Relaxed crystal structures

Sr3NiO4 (I4/mmm), relaxed in r2SCAN+U:
{"group": "I4/mmm", "cell": {"a": 4.999, "c": 9.735}, "sites": [["Sr", "2a", 0, 0, 0], ["Sr", "4d", 0, 0.5, 0.25], ["Ni", "2b", 0, 0, 0.5], ["O", "4c", 0, 0.5, 0], ["O", "4e", 0, 0, 0.2847]]}

Sr3NiO4 (Pmn21), relaxed in r2SCAN+U:
{"group": "Pmn2_1", "cell": {"a": 3.861, "b": 18.009, "c": 3.53}, "sites": [["Sr", "2a", 0, 0.0711, 0], ["Sr", "2a", 0, 0.3571, 0.0062], ["Sr", "2a", 0, 0.7875, 0.001], ["Ni", "2a", 0, 0.5387, 0.0126], ["O", "2a", 0, 0.214, 0.9994], ["O", "2a", 0, 0.4718, 0.5281], ["O", "2a", 0, 0.6504, 0.9907], ["O", "2a", 0, 0.9295, 0.9995]]}

Sr3NiO4 (Immm), relaxed in r2SCAN+U:
{"group": "Immm", "cell": {"a": 5.839, "b": 11.463, "c": 3.563}, "sites": [["Ni", "2a", 0, 0, 0], ["O", "8n", 0.2338, 0.1174, 0], ["Sr", "2d", 0.5, 0, 0.5], ["Sr", "4h", 0, 0.2125, 0.5]]}

Sr3NiO4 (I-43m), relaxed in r2SCAN+U:
{"group": "I-43m", "cell": {"a": 9.887}, "sites": [["Ni", "8c", 0.1115, 0.1115, 0.1115], ["O", "8c", 0.8956, 0.8956, 0.8956], ["O", "24g", 0.1241, 0.1241, 0.364], ["Sr", "24g", 0.3758, 0.3758, 0.1334]]}

Sr3NiO4 (C2/m), relaxed in r2SCAN+U:
{"group": "C2/m", "cell": {"a": 12.89, "b": 3.568, "c": 11.545, "beta": 116.53}, "sites": [["Sr", "4i", 0.1715, 0, 0.2087], ["Sr", "4i", 0.3881, 0, 0.5505], ["Sr", "4i", 0.3986, 0, 0.0926], ["Ni", "4i", 0.1129, 0, 0.6804], ["O", "2a", 0, 0, 0], ["O", "2c", 0, 0, 0.5], ["O", "4i", 0.0089, 0, 0.2715], ["O", "4i", 0.2251, 0, 0.8583], ["O", "4i", 0.233, 0, 0.6251]]}

Sr3NiO4 (R-3c), relaxed in r2SCAN+U:
{"group": "R-3c", "cell": {"a": 7.471, "c": 15.415}, "sites": [["Ni", "6a", 0, 0, 0.25], ["O", "6b", 0, 0, 0], ["O", "18e", 0.2453, 0, 0.25], ["Sr", "18e", 0.586, 0, 0.25]]}

Sr3NiO4 (Pnnm), relaxed in r2SCAN+U:
{"group": "Pnnm", "cell": {"a": 11.518, "b": 11.542, "c": 3.568}, "sites": [["Ni", "4g", 0.1116, 0.8761, 0], ["O", "2a", 0, 0, 0], ["O", "2c", 0, 0.5, 0], ["O", "4g", 0.222, 0.7537, 0], ["O", "4g", 0.2345, 0.991, 0], ["O", "4g", -0.0115, 0.7685, 0], ["Sr", "4g", 0.1158, 0.1047, 0.5], ["Sr", "4g", 0.3274, 0.8725, 0.5], ["Sr", "4g", 0.0975, 0.6414, 0.5]]}

Sr3NiO4 (Pmmm), relaxed in r2SCAN+U:
{"group": "Pmmm", "cell": {"a": 3.758, "b": 3.583, "c": 17.761}, "sites": [["O", "1a", 0, 0, 0], ["Sr", "1f", 0.5, 0.5, 0], ["Ni", "2q", 0, 0, 0.1085], ["O", "2s", 0.5, 0, 0.1078], ["O", "2q", 0, 0, 0.2151], ["Sr", "2t", 0.5, 0.5, 0.2095], ["Sr", "2q", 0, 0, 0.3557], ["O", "2t", 0.5, 0.5, 0.3556], ["O", "1c", 0, 0, 0.5], ["Sr", "1h", 0.5, 0.5, 0.5]]}

Sr3NiO4 (Pmmn), relaxed in r2SCAN+U:
{"group": "Pmmn", "origin": 2, "cell": {"a": 3.767, "b": 3.585, "c": 88.224}, "sites": [["Ni", "2a", 0.25, 0.25, 0.0355], ["O", "2b", 0.75, 0.25, 0.0355], ["O", "2a", 0.25, 0.25, 0.0138], ["O", "2a", 0.25, 0.25, 0.0572], ["Sr", "2a", 0.75, 0.75, 0.0148], ["Sr", "2a", 0.75, 0.75, 0.0562], ["Ni", "2a", 0.75, 0.75, 0.1064], ["O", "2b", 0.25, 0.75, 0.1064], ["O", "2a", 0.75, 0.75, 0.0847], ["O", "2a", 0.75, 0.75, 0.1281], ["Sr", "2a", 0.25, 0.25, 0.0857], ["Sr", "2a", 0.25, 0.25, 0.1271], ["Ni", "2a", 0.25, 0.25, 0.1773], ["O", "2b", 0.75, 0.25, 0.1773], ["O", "2a", 0.25, 0.25, 0.1556], ["O", "2a", 0.25, 0.25, 0.199], ["Sr", "2a", 0.75, 0.75, 0.1566], ["Sr", "2a", 0.75, 0.75, 0.198], ["Ni", "2a", 0.75, 0.75, 0.2482], ["O", "2b", 0.25, 0.75, 0.2482], ["O", "2a", 0.75, 0.75, 0.2265], ["O", "2a", 0.75, 0.75, 0.2699], ["Sr", "2a", 0.25, 0.25, 0.2275], ["Sr", "2a", 0.25, 0.25, 0.2689], ["Ni", "2a", 0.25, 0.25, 0.3191], ["O", "2b", 0.75, 0.25, 0.3191], ["O", "2a", 0.25, 0.25, 0.2974], ["O", "2a", 0.25, 0.25, 0.3408], ["Sr", "2a", 0.75, 0.75, 0.2984], ["Sr", "2a", 0.75, 0.75, 0.3398], ["Sr", "2a", 0.25, 0.25, 0.3691], ["O", "2a", 0.75, 0.75, 0.3691], ["O", "2a", 0.25, 0.25, 0.3982], ["Sr", "2a", 0.75, 0.75, 0.3982], ["Sr", "2a", 0.25, 0.25, 0.4273], ["O", "2a", 0.75, 0.75, 0.4273], ["O", "2a", 0.25, 0.25, 0.4564], ["Sr", "2a", 0.75, 0.75, 0.4564], ["Sr", "2a", 0.25, 0.25, 0.4855], ["O", "2a", 0.75, 0.75, 0.4855]]}

Sr3NiO4 (C2/m), relaxed in r2SCAN+U:
{"group": "C2/m", "cell": {"a": 17.327, "b": 3.581, "c": 11.574, "beta": 95.72}, "sites": [["Ni", "2a", 0, 0, 0], ["Ni", "4i", 0.1672, 0, 0.2419], ["O", "4i", 0.0849, 0, 0.1174], ["O", "4i", 0.2441, 0, 0.3678], ["O", "4i", 0.0752, 0, 0.8865], ["O", "4i", 0.2449, 0, 0.1347], ["O", "4i", 0.0902, 0, 0.3489], ["O", "4i", 0.4209, 0, 0.3837], ["Sr", "4i", 0.657, 0, 0.0149], ["Sr", "4i", 0.5098, 0, 0.2231], ["Sr", "4i", 0.8255, 0, 0.2633], ["Sr", "4i", 0.6654, 0, 0.4561], ["Sr", "2c", 0, 0, 0.5]]}

Sr3MgO4 (Pmmm), relaxed in r2SCAN+U:
{"group": "Pmmm", "cell": {"a": 3.885, "b": 3.517, "c": 9.157}, "sites": [["Mg", "1a", 0, 0, 0], ["O", "1b", 0.5, 0, 0], ["O", "2q", 0, 0, 0.2258], ["Sr", "2t", 0.5, 0.5, 0.2212], ["Sr", "1c", 0, 0, 0.5], ["O", "1h", 0.5, 0.5, 0.5]]}

Sr3MgO4 (Pnnm), relaxed in r2SCAN+U:
{"group": "Pnnm", "cell": {"a": 11.942, "b": 11.93, "c": 3.501}, "sites": [["Mg", "4g", 0.1099, 0.8752, 0], ["O", "2a", 0, 0, 0], ["O", "2c", 0, 0.5, 0], ["O", "4g", 0.2247, 0.7526, 0], ["O", "4g", 0.2379, 0.9928, 0], ["O", "4g", -0.0152, 0.7644, 0], ["Sr", "4g", 0.1236, 0.1111, 0.5], ["Sr", "4g", 0.334, 0.8737, 0.5], ["Sr", "4g", 0.0981, 0.636, 0.5]]}

Sr3NiO4 (Pmmm), relaxed in r2SCAN:
{"group": "Pmmm", "cell": {"a": 3.757, "b": 3.599, "c": 8.797}, "sites": [["Ni", "1a", 0, 0, 0], ["O", "1b", 0.5, 0, 0], ["O", "2q", 0, 0, 0.2165], ["Sr", "2t", 0.5, 0.5, 0.2067], ["Sr", "1c", 0, 0, 0.5], ["O", "1h", 0.5, 0.5, 0.5]]}
